Relaxed structures from a DFT study of these cases:
- a parallel bilayer of MoSi2N4 in AbBcBbA BcCaCcB stacking; sites lettered from the bottom, anions in capitals
- a parallel bilayer of MoSi2N4 midway between AbBcBbA BcCaCcB and AbBcBbA CaAbAaC stacking; sites lettered from the bottom, anions in capitals
- a parallel bilayer of MoSi2N4 in AbBcBbA AbBcBbA stacking; sites lettered from the bottom, anions in capitals
- a parallel bilayer of MoSi2N4 sliding from AbBcBbA BcCaCcB to AbBcBbA CaAbAaC stacking; sites lettered from the bottom, anions in capitals
- a parallel bilayer of MoSi2N4 with its upper layer shifted 1/6 of the cell's long diagonal from AbBcBbA AbBcBbA stacking; sites lettered from the bottom, anions in capitals
- a parallel bilayer of MoSi2N4 with its upper layer shifted 5/12 of the cell's long diagonal from AbBcBbA AbBcBbA stacking; sites lettered from the bottom, anions in capitals

They can include metastable forms, forms that only their symmetry keeps from distorting, and reference structures, such as a clean host or a free molecule. Many lattices were held, and may come from another functional.

A free-standing sheet (2 Mo, 8 N and 4 Si atoms), relaxed in r2SCAN+rVV10:
14
Lattice="2.5036 -1.4454 0 2.5036 1.4454 0 0 0 32" pbc="T T F"
N 0 0 7.306
Si 1.669 0 7.801
N 1.669 0 9.536
Mo 3.338 0 10.782
N 1.669 0 12.029
Si 1.669 0 13.763
N 0 0 14.257
N 0 0 17.743
Si 1.669 0 18.237
N 1.669 0 19.971
Mo 3.338 0 21.218
N 1.669 0 22.464
Si 1.669 0 24.199
N 0 0 24.694

A free-standing sheet (2 Mo, 8 N and 4 Si atoms), relaxed in r2SCAN+rVV10 with the layers' lateral shift held:
14
Lattice="2.5036 -1.4454 0 2.5036 1.4454 0 0 0 32" pbc="T T F"
N 0.009 0 7.422
Si 1.678 0 7.917
N 1.673 0 9.652
Mo 3.34 0 10.898
N 1.669 0 12.145
Si 1.657 0 13.879
N 4.994 0 14.372
N 0.847 0 17.627
Si 2.515 0 18.121
N 2.504 0 19.855
Mo 4.171 0 21.102
N 2.5 0 22.348
Si 2.495 0 24.083
N 0.826 0 24.578

A free-standing sheet (2 Mo, 8 N and 4 Si atoms), relaxed in r2SCAN+rVV10 with the layers' lateral shift held:
14
Lattice="2.5036 -1.4454 0 2.5036 1.4454 0 0 0 32" pbc="T T F"
N 5.004 0 7.534
Si 1.665 0 8.029
N 1.667 0 9.764
Mo 3.337 0 11.01
N 1.669 0 12.256
Si 1.674 0 13.991
N 0.005 0 14.483
N 2.082 0 17.516
Si 3.752 0 18.01
N 3.755 0 19.744
Mo 0.418 0 20.99
N 3.757 0 22.236
Si 3.759 0 23.971
N 2.09 0 24.466

A free-standing sheet (1 Mo, 4 N and 2 Si atoms), relaxed in r2SCAN+rVV10:
7
Lattice="2.4861 -1.4454 0 2.4861 1.4454 0 0 0 21" pbc="T T F"
N 4.967 0 7.018
Si 1.656 0 7.517
N 1.661 0 9.251
Mo 3.32 0 10.5
N 1.661 0 11.749
Si 1.656 0 13.483
N 4.967 0 13.982

A free-standing sheet (1 Mo, 4 N and 2 Si atoms), relaxed in r2SCAN+rVV10:
7
Lattice="2.5211 -1.4454 0 2.5211 1.4454 0 0 0 21" pbc="T T F"
N 0.005 0 7.03
Si 1.682 0 7.521
N 1.677 0 9.256
Mo 3.357 0 10.5
N 1.677 0 11.744
Si 1.682 0 13.479
N 0.005 0 13.97

A free-standing sheet (2 Mo, 8 N and 4 Si atoms), relaxed in rev-vdW-DF2:
14
Lattice="2.5144 -1.4517 0 2.5144 1.4517 0 0 0 32" pbc="T T F"
N 0 0 7.277
Si 1.676 0 7.779
N 1.676 0 9.524
Mo 3.353 0 10.77
N 1.676 0 12.016
Si 1.676 0 13.761
N 0 0 14.263
N 0 0 17.737
Si 1.676 0 18.239
N 1.676 0 19.984
Mo 3.353 0 21.23
N 1.676 0 22.476
Si 1.676 0 24.221
N 0 0 24.723

A free-standing sheet (2 Mo, 8 N and 4 Si atoms), relaxed in rev-vdW-DF2 with the layers' lateral shift held:
14
Lattice="2.5144 -1.4517 0 2.5144 1.4517 0 0 0 32" pbc="T T F"
N 0.009 0 7.388
Si 1.685 0 7.89
N 1.68 0 9.635
Mo 3.355 0 10.881
N 1.677 0 12.127
Si 1.665 0 13.871
N 5.017 0 14.373
N 0.85 0 17.627
Si 2.525 0 18.129
N 2.514 0 19.873
Mo 4.189 0 21.119
N 2.511 0 22.365
Si 2.506 0 24.11
N 0.83 0 24.612

A free-standing sheet (2 Mo, 8 N and 4 Si atoms), relaxed in rev-vdW-DF2 with the layers' lateral shift held:
14
Lattice="2.5144 -1.4517 0 2.5144 1.4517 0 0 0 32" pbc="T T F"
N 5.025 0 7.496
Si 1.673 0 7.998
N 1.675 0 9.743
Mo 3.352 0 10.989
N 1.676 0 12.235
Si 1.681 0 13.979
N 0.005 0 14.48
N 2.091 0 17.519
Si 3.768 0 18.021
N 3.771 0 19.765
Mo 0.42 0 21.011
N 3.773 0 22.257
Si 3.775 0 24.002
N 2.098 0 24.504

A free-standing sheet (1 Mo, 4 N and 2 Si atoms), relaxed in rev-vdW-DF2:
7
Lattice="2.532 -1.4517 0 2.532 1.4517 0 0 0 21" pbc="T T F"
N 0.005 0 7.014
Si 1.689 0 7.512
N 1.685 0 9.257
Mo 3.371 0 10.5
N 1.685 0 11.743
Si 1.689 0 13.488
N 0.005 0 13.986

A free-standing sheet (2 Mo, 8 N and 4 Si atoms), relaxed in optB86b-vdW:
14
Lattice="2.5139 -1.4514 0 2.5139 1.4514 0 0 0 32" pbc="T T F"
N 0 0 7.278
Si 1.676 0 7.783
N 1.676 0 9.528
Mo 3.352 0 10.774
N 1.676 0 12.02
Si 1.676 0 13.765
N 0 0 14.27
N 0 0 17.73
Si 1.676 0 18.235
N 1.676 0 19.98
Mo 3.352 0 21.226
N 1.676 0 22.472
Si 1.676 0 24.217
N 0 0 24.722

A free-standing sheet (2 Mo, 8 N and 4 Si atoms), relaxed in optB86b-vdW with the layers' lateral shift held:
14
Lattice="2.5139 -1.4514 0 2.5139 1.4514 0 0 0 32" pbc="T T F"
N 0.009 0 7.387
Si 1.685 0 7.892
N 1.68 0 9.637
Mo 3.354 0 10.883
N 1.676 0 12.129
Si 1.664 0 13.874
N 5.015 0 14.379
N 0.85 0 17.621
Si 2.525 0 18.126
N 2.514 0 19.871
Mo 4.188 0 21.117
N 2.51 0 22.363
Si 2.505 0 24.108
N 0.829 0 24.613

A free-standing sheet (2 Mo, 8 N and 4 Si atoms), relaxed in optB86b-vdW:
14
Lattice="2.5139 -1.4514 0 2.5139 1.4514 0 0 0 32" pbc="T T F"
N 0 0 7.515
Si 1.676 0 8.02
N 1.676 0 9.765
Mo 3.352 0 11.011
N 1.676 0 12.257
Si 1.676 0 14.003
N 0 0 14.506
N 1.676 0 17.493
Si 3.352 0 17.998
N 3.352 0 19.743
Mo 0 0 20.989
N 3.352 0 22.235
Si 3.352 0 23.98
N 1.676 0 24.485

A free-standing sheet (2 Mo, 8 N and 4 Si atoms), relaxed in optB86b-vdW with the layers' lateral shift held:
14
Lattice="2.5139 -1.4514 0 2.5139 1.4514 0 0 0 32" pbc="T T F"
N 5.024 0 7.493
Si 1.672 0 7.998
N 1.674 0 9.743
Mo 3.351 0 10.989
N 1.676 0 12.235
Si 1.681 0 13.98
N 0.005 0 14.484
N 2.09 0 17.516
Si 3.767 0 18.02
N 3.771 0 19.765
Mo 0.42 0 21.011
N 3.772 0 22.257
Si 3.774 0 24.003
N 2.098 0 24.507

A free-standing sheet (2 Mo, 8 N and 4 Si atoms), relaxed in optB86b-vdW with the layers' lateral shift held:
14
Lattice="2.5139 -1.4514 0 2.5139 1.4514 0 0 0 32" pbc="T T F"
N 0 0 7.474
Si 1.676 0 7.979
N 1.676 0 9.724
Mo 3.352 0 10.97
N 1.676 0 12.216
Si 1.677 0 13.962
N 0 0 14.465
N 2.514 0 17.535
Si 4.191 0 18.038
N 4.19 0 19.784
Mo 0.838 0 21.03
N 4.19 0 22.276
Si 4.19 0 24.021
N 2.514 0 24.526

A free-standing sheet (1 Mo, 4 N and 2 Si atoms), relaxed in optB86b-vdW:
7
Lattice="2.5315 -1.4514 0 2.5315 1.4514 0 0 0 21" pbc="T T F"
N 0.005 0 7.011
Si 1.689 0 7.511
N 1.684 0 9.257
Mo 3.37 0 10.5
N 1.684 0 11.743
Si 1.689 0 13.489
N 0.005 0 13.989

A free-standing sheet (2 Mo, 8 N and 4 Si atoms), relaxed in LDA:
14
Lattice="2.4929 -1.4392 0 2.4929 1.4392 0 0 0 32" pbc="T T F"
N 0 0 7.273
Si 1.662 0 7.769
N 1.662 0 9.501
Mo 3.324 0 10.732
N 1.662 0 11.963
Si 1.662 0 13.695
N 0 0 14.191
N 0 0 17.809
Si 1.662 0 18.305
N 1.662 0 20.037
Mo 3.324 0 21.268
N 1.662 0 22.499
Si 1.662 0 24.231
N 0 0 24.727

A free-standing sheet (2 Mo, 8 N and 4 Si atoms), relaxed in LDA with the layers' lateral shift held:
14
Lattice="2.4929 -1.4392 0 2.4929 1.4392 0 0 0 32" pbc="T T F"
N 0.006 0 7.418
Si 1.668 0 7.914
N 1.665 0 9.646
Mo 3.325 0 10.877
N 1.662 0 12.108
Si 1.654 0 13.84
N 4.977 0 14.335
N 0.839 0 17.665
Si 2.5 0 18.16
N 2.493 0 19.892
Mo 4.153 0 21.123
N 2.49 0 22.354
Si 2.487 0 24.086
N 0.825 0 24.582

A free-standing sheet (2 Mo, 8 N and 4 Si atoms), relaxed in LDA with the layers' lateral shift held:
14
Lattice="2.4929 -1.4392 0 2.4929 1.4392 0 0 0 32" pbc="T T F"
N 4.983 0 7.557
Si 1.659 0 8.053
N 1.66 0 9.785
Mo 3.323 0 11.016
N 1.662 0 12.247
Si 1.666 0 13.979
N 0.004 0 14.473
N 2.074 0 17.526
Si 3.736 0 18.021
N 3.739 0 19.753
Mo 0.416 0 20.984
N 3.74 0 22.215
Si 3.742 0 23.948
N 2.08 0 24.443

A free-standing sheet (1 Mo, 4 N and 2 Si atoms), relaxed in LDA:
7
Lattice="2.5103 -1.4392 0 2.5103 1.4392 0 0 0 21" pbc="T T F"
N 0.005 0 7.048
Si 1.675 0 7.539
N 1.67 0 9.272
Mo 3.342 0 10.5
N 1.67 0 11.728
Si 1.675 0 13.461
N 0.005 0 13.952

A free-standing sheet (2 Mo, 8 N and 4 Si atoms), relaxed in r2SCAN+rVV10 with the layers' lateral shift held:
14
Lattice="2.5036 -1.4454 0 2.5036 1.4454 0 0 0 32" pbc="T T F"
N 2.503 1.436 7.49
Si 1.669 -0.009 7.985
N 1.669 -0.004 9.72
Mo 3.338 -0.002 10.966
N 1.669 -0.001 12.213
Si 1.67 0.012 13.947
N 2.504 -1.432 14.44
N 2.504 0.348 17.56
Si 4.173 0.349 18.053
N 4.172 0.362 19.787
Mo 0.834 0.364 21.034
N 4.172 0.365 22.28
Si 4.172 0.371 24.015
N 2.503 0.371 24.51
